Relaxed surfaces of MoFe3Mn4 (R-3m)

Miller indices refer to the conventional cell with roughly a = 5.2 Å, c = 12.8 Å. A slab's termination, or an adsorbate's site, needn't be the most stable one. Unless it was free, the lattice is the bulk crystal's, which may come from another functional.

A (10-11) slab (18 Fe, 24 Mn and 6 Mo atoms), relaxed in r2SCAN with the first 16 atoms held:
48
Lattice="5.304 0 0 0 9.3282 0 0 0 25.5577" pbc="T T F"
Mo 2.652 1.618 11.658
Fe 0 1.652 11.741
Mn 1.33 3.938 11.715
Mn 3.974 3.938 11.715
Mo 0 6.283 11.658
Fe 2.652 6.316 11.741
Mn 1.322 8.602 11.715
Mn 3.982 8.602 11.715
Mn 2.652 0.072 13.842
Mn 0 4.736 13.842
Mn 0 0.069 13.897
Fe 1.325 2.361 13.9
Fe 3.979 2.361 13.9
Mn 2.652 4.733 13.897
Fe 1.327 7.025 13.9
Fe 3.977 7.025 13.9
Mn 1.352 2.365 7.219
Mn 3.952 2.365 7.219
Mn 1.3 7.029 7.219
Mn 4.004 7.029 7.219
Mo 0 0.088 7.468
Fe 2.652 0.126 7.519
Fe 0 4.79 7.519
Mo 2.652 4.752 7.468
Mn 0 3.114 9.501
Mn 2.652 3.177 9.462
Mn 0 7.841 9.462
Mn 2.652 7.778 9.501
Fe 1.333 0.795 9.57
Fe 3.971 0.795 9.57
Fe 1.319 5.459 9.57
Fe 3.985 5.459 9.57
Mo 0 3.129 16.016
Mo 2.652 7.793 16.016
Mn 1.329 0.843 16.102
Mn 3.975 0.843 16.102
Fe 2.652 3.189 16.076
Mn 1.323 5.507 16.102
Mn 3.981 5.507 16.102
Fe 0 7.853 16.076
Fe 1.394 3.868 18.124
Fe 3.909 3.868 18.124
Fe 1.257 8.532 18.124
Fe 4.046 8.532 18.124
Mn 2.652 1.584 18.31
Mn 0 6.248 18.31
Mn 0 1.578 18.403
Mn 2.652 6.242 18.403

A (10-11) slab (18 Fe, 24 Mn and 6 Mo atoms), relaxed in r2SCAN with the first 16 atoms held:
48
Lattice="5.304 0 0 0 9.3282 0 0 0 25.5816" pbc="T T F"
Mn 0 0.069 11.713
Mn 2.652 0.072 11.658
Fe 1.325 2.361 11.715
Fe 3.979 2.361 11.715
Mn 0 4.736 11.658
Mn 2.652 4.733 11.713
Fe 1.327 7.025 11.715
Fe 3.977 7.025 11.715
Mo 0 3.219 13.841
Mo 2.652 7.884 13.841
Mn 1.33 0.875 13.898
Mn 3.974 0.875 13.898
Fe 2.652 3.253 13.924
Mn 1.322 5.539 13.898
Mn 3.982 5.539 13.898
Fe 0 7.917 13.924
Mn 2.652 3.218 7.159
Mn 0 7.882 7.159
Mn 0 3.15 7.313
Mn 2.652 7.814 7.313
Fe 1.336 0.811 7.442
Fe 3.968 0.811 7.442
Fe 1.316 5.476 7.442
Fe 3.988 5.476 7.442
Mo 2.652 1.63 9.429
Mo 0 6.294 9.429
Mn 1.336 3.931 9.527
Mn 3.968 3.931 9.527
Mn 1.316 8.595 9.527
Mn 3.988 8.595 9.527
Fe 0 1.677 9.601
Fe 2.652 6.341 9.601
Mn 0 1.66 16.041
Mn 2.652 6.324 16.041
Mn 2.652 1.708 16.107
Fe 1.331 3.95 16.075
Fe 3.973 3.95 16.075
Mn 0 6.373 16.107
Fe 1.321 8.614 16.075
Fe 3.983 8.614 16.075
Mo 0 0.062 18.088
Mo 2.652 4.726 18.088
Fe 2.652 0.119 18.158
Fe 0 4.783 18.158
Mn 1.332 2.387 18.407
Mn 3.972 2.387 18.407
Mn 1.32 7.052 18.407
Mn 3.984 7.052 18.407

A (0001) slab (18 Fe, 24 Mn and 6 Mo atoms), relaxed in r2SCAN with the first 16 atoms held:
48
Lattice="5.304 0 0 0 9.3036 0 0 0 25.5667" pbc="T T F"
Fe 1.325 0.718 11.746
Fe 3.979 0.718 11.746
Mo 0 3.009 11.672
Fe 2.652 3.099 11.669
Fe 1.327 5.37 11.746
Fe 3.977 5.37 11.746
Mo 2.652 7.661 11.672
Fe 0 7.75 11.669
Mn 1.33 2.256 13.893
Mn 3.974 2.256 13.893
Mn 0 4.528 13.876
Mn 2.652 4.579 13.898
Mn 1.322 6.908 13.893
Mn 3.982 6.908 13.893
Mn 0 9.23 13.898
Mn 2.652 9.18 13.876
Mo 2.652 4.357 7.31
Mo 0 9.008 7.31
Fe 1.307 2.129 7.38
Fe 3.997 2.129 7.38
Fe 0 4.646 7.395
Fe 1.345 6.781 7.38
Fe 3.959 6.781 7.38
Fe 2.652 9.297 7.395
Mn 0 1.463 9.515
Mn 2.652 1.557 9.546
Mn 1.325 3.867 9.496
Mn 3.979 3.867 9.496
Mn 2.652 6.115 9.515
Mn 0 6.208 9.546
Mn 1.327 8.519 9.496
Mn 3.977 8.519 9.496
Fe 0 1.503 16.036
Fe 2.652 6.155 16.036
Mo 2.652 1.446 16.077
Fe 1.327 3.786 16.123
Fe 3.977 3.786 16.123
Mo 0 6.098 16.077
Fe 1.325 8.438 16.123
Fe 3.979 8.438 16.123
Mn 0 2.969 18.223
Mn 2.652 7.62 18.223
Mn 1.325 0.664 18.298
Mn 3.979 0.664 18.298
Mn 2.652 2.976 18.29
Mn 1.327 5.316 18.298
Mn 3.977 5.316 18.298
Mn 0 7.628 18.29

A (01-12) slab (12 Fe, 16 Mn and 4 Mo atoms, net moment 4.7 μB), relaxed in r2SCAN with the first 16 atoms held:
32
Lattice="5.304 0 0 0 5.3347 0 0 0 27.9798" pbc="T T F"
Mo 0 0.048 11.12
Mn 0 2.706 11.109
Mn 2.652 2.659 11.138
Fe 2.652 5.334 11.196
Fe 1.327 3.973 13.016
Fe 3.977 3.973 13.016
Mn 1.322 1.333 13.053
Mn 3.982 1.333 13.053
Mn 2.652 0.05 14.927
Mo 2.652 2.726 14.939
Mn 0 0.003 14.956
Fe 0 2.677 15.014
Fe 1.325 1.317 16.835
Fe 3.979 1.317 16.835
Mn 1.33 4.011 16.871
Mn 3.974 4.011 16.871
Mn 0 5.065 7.246
Mn 2.652 0.36 7.289
Mo 2.652 3.099 7.377
Fe 0 2.397 7.622
Fe 1.321 1.275 9.241
Fe 3.983 1.275 9.241
Mn 1.338 3.988 9.246
Mn 3.966 3.988 9.246
Mn 0 2.727 18.74
Fe 2.652 0.028 18.841
Mo 0 0.101 18.783
Mn 2.652 2.659 18.754
Fe 1.356 3.988 20.555
Fe 3.948 3.988 20.555
Mn 1.335 1.385 20.737
Mn 3.969 1.385 20.737

A (10-14) slab (12 Fe, 16 Mn and 4 Mo atoms, net moment 2.4 μB), relaxed in r2SCAN with the first 16 atoms held:
32
Lattice="5.304 0 0 0 7.6372 0 0 0 23.9176" pbc="T T F"
Mn 1.322 1.894 9.957
Mn 3.982 1.894 9.957
Fe 1.325 5.676 9.984
Fe 3.979 5.676 9.984
Mn 2.652 3.765 11.246
Mo 0 7.595 11.237
Fe 2.652 0.033 11.286
Mn 0 3.794 11.293
Mn 1.33 5.705 12.625
Mn 3.974 5.705 12.625
Fe 1.327 1.849 12.651
Fe 3.977 1.849 12.651
Mo 2.652 3.769 13.904
Mn 0 7.576 13.913
Fe 0 3.844 13.953
Mn 2.652 7.605 13.96
Mn 1.322 5.701 7.261
Mn 3.982 5.701 7.261
Fe 1.336 1.936 7.398
Fe 3.968 1.936 7.398
Mo 2.652 3.813 8.509
Mn 0 7.629 8.507
Fe 0 3.914 8.579
Mn 2.652 7.603 8.584
Fe 1.294 5.645 15.259
Fe 4.01 5.645 15.259
Mn 1.338 1.912 15.393
Mn 3.966 1.912 15.393
Mo 0 7.566 16.357
Fe 2.652 7.541 16.469
Mn 0 3.893 16.611
Mn 2.652 4.005 16.675
